Relaxed crystal structures

CaO (I4/m), relaxed in r2SCAN:
{"group": "I4/m", "cell": {"a": 12.376, "c": 4.737}, "sites": [["Ca", "8h", 0.1445, 0.2217, 0], ["Ca", "8h", 0.3883, 0.0807, 0], ["Ca", "8h", 0.2932, 0.4545, 0], ["O", "8h", 0.2073, 0.0442, 0], ["O", "8h", 0.3545, 0.2763, 0], ["O", "8h", 0.1125, 0.4196, 0]]}

CaO (P63/mmc), relaxed in HSEsol:
{"group": "P6_3/mmc", "cell": {"a": 3.95, "c": 4.725}, "sites": [["Ca", "2c", "1/3", "2/3", 0.25], ["O", "2d", "1/3", "2/3", 0.75]]}
